Relaxed crystal structures

SbPO2F6 (P-1), relaxed in r2SCAN+rVV10:
{"group": "P-1", "cell": {"a": 5.412, "b": 7.226, "c": 7.145, "alpha": 87.62, "beta": 77.6, "gamma": 84.26}, "sites": [["Sb", "2i", 0.0843, 0.2386, 0.2496], ["P", "2i", 0.2735, 0.8032, 0.3289], ["O", "2i", 0.054, 0.7263, 0.4664], ["O", "2i", 0.2885, 0.0099, 0.3263], ["F", "2i", 0.1126, 0.5476, 0.8038], ["F", "2i", 0.1801, 0.9138, 0.7432], ["F", "2i", 0.2277, 0.1845, -0.0064], ["F", "2i", 0.2657, 0.7388, 0.1315], ["F", "2i", 0.3512, 0.3724, 0.2778], ["F", "2i", 0.4781, 0.2862, 0.6314]]}

Na6MgTi3Si2O8(PO4)4 (P1), relaxed in r2SCAN+rVV10:
{"group": "P1", "cell": {"a": 8.747, "b": 8.728, "c": 8.773, "alpha": 119.47, "beta": 119.94, "gamma": 90.51}, "sites": [["Na", "1a", 0, 0, 0], ["Na", "1a", 0.1183, 0.2508, 0.5035], ["Na", "1a", 0.2424, 0.5322, 0.0318], ["Na", "1a", 0.3633, 0.9965, 0.6195], ["Na", "1a", 0.62, 0.7572, 0.5088], ["Na", "1a", 0.8697, 0.523, 0.3607], ["Mg", "1a", 0.9794, 0.8226, 0.2158], ["Ti", "1a", 0.2657, 0.698, 0.7936], ["Ti", "1a", 0.4756, 0.3188, 0.2131], ["Ti", "1a", 0.7719, 0.2024, 0.8006], ["Si", "1a", 0.0757, 0.008, 0.7106], ["Si", "1a", 0.1725, 0.5164, 0.3063], ["P", "1a", 0.3847, 0.0037, 0.2966], ["P", "1a", 0.5758, 0.4992, 0.9934], ["P", "1a", 0.6685, 0.0235, 0.0165], ["P", "1a", 0.8734, 0.5227, 0.7196], ["O", "1a", 0.0467, 0.5061, 0.7111], ["O", "1a", 0.0735, 0.0027, 0.5276], ["O", "1a", 0.1002, 0.8234, 0.718], ["O", "1a", 0.1683, 0.696, 0.3022], ["O", "1a", 0.1792, 0.5306, 0.5022], ["O", "1a", 0.2189, 0.0288, 0.3099], ["O", "1a", 0.2607, 0.1817, 0.9422], ["O", "1a", 0.3298, 0.8177, 0.0897], ["O", "1a", 0.3579, 0.4751, 0.3179], ["O", "1a", 0.4002, 0.523, 0.845], ["O", "1a", 0.4592, 0.1625, 0.2944], ["O", "1a", 0.4825, 0.8665, 0.8932], ["O", "1a", 0.5407, 0.0087, 0.49], ["O", "1a", 0.5436, 0.499, 0.1541], ["O", "1a", 0.5842, 0.3077, 0.8502], ["O", "1a", 0.6516, 0.2126, 0.143], ["O", "1a", 0.6754, 0.0082, 0.8357], ["O", "1a", 0.7196, 0.5042, 0.5153], ["O", "1a", 0.7597, 0.6509, 0.1307], ["O", "1a", 0.8199, 0.3569, 0.7276], ["O", "1a", 0.8435, 0.0048, 0.1622], ["O", "1a", 0.8923, 0.0318, 0.7137], ["O", "1a", 0.9177, 0.7047, 0.9145], ["O", "1a", 0.9781, 0.3376, 0.0863]]}

Na6ZnZr3Si2O8(PO4)4 (P1), relaxed in r2SCAN+rVV10:
{"group": "P1", "cell": {"a": 8.989, "b": 8.979, "c": 8.991, "alpha": 90.38, "beta": 119.91, "gamma": 119.66}, "sites": [["Na", "1a", 0, 0, 0], ["Na", "1a", 0.0204, 0.5201, 0.5156], ["Na", "1a", 0.1532, 0.229, 0.7484], ["Na", "1a", 0.473, 0.2179, 0.3815], ["Na", "1a", 0.5131, 0.7644, 0.6218], ["Na", "1a", 0.8998, 0.7671, 0.2716], ["Zn", "1a", 0.2992, 0.9468, 0.6491], ["Zr", "1a", 0.3005, 0.4441, 0.1446], ["Zr", "1a", 0.7163, 0.5556, 0.8555], ["Zr", "1a", 0.7168, 0.0588, 0.3541], ["Si", "1a", 0.2076, 0.2411, 0.4498], ["Si", "1a", 0.8146, 0.7565, 0.5549], ["P", "1a", 0.2137, 0.7586, 0.2463], ["P", "1a", 0.4908, 0.7326, 0.9437], ["P", "1a", 0.5219, 0.2644, 0.0504], ["P", "1a", 0.7906, 0.2292, 0.7468], ["O", "1a", 0.02, 0.2347, 0.4431], ["O", "1a", 0.0276, 0.759, 0.0965], ["O", "1a", 0.1965, 0.2716, 0.2667], ["O", "1a", 0.1993, 0.7288, 0.4056], ["O", "1a", 0.2082, 0.0636, 0.4611], ["O", "1a", 0.214, 0.6054, 0.168], ["O", "1a", 0.3585, 0.2567, 0.0757], ["O", "1a", 0.3545, 0.7571, 0.7751], ["O", "1a", 0.3603, 0.5437, 0.9517], ["O", "1a", 0.3978, 0.1237, 0.8689], ["O", "1a", 0.4165, 0.9398, 0.3011], ["O", "1a", 0.4223, 0.4171, 0.6328], ["O", "1a", 0.5882, 0.5885, 0.3725], ["O", "1a", 0.5967, 0.0512, 0.7], ["O", "1a", 0.6031, 0.8768, 0.1261], ["O", "1a", 0.6639, 0.4561, 0.0526], ["O", "1a", 0.6622, 0.2373, 0.2199], ["O", "1a", 0.6715, 0.7503, 0.9426], ["O", "1a", 0.7913, 0.3913, 0.8082], ["O", "1a", 0.7999, 0.2504, 0.5789], ["O", "1a", 0.8142, 0.9382, 0.5324], ["O", "1a", 0.8112, 0.7358, 0.7336], ["O", "1a", 0.9956, 0.7609, 0.5593], ["O", "1a", 0.9899, 0.2442, 0.8949]]}
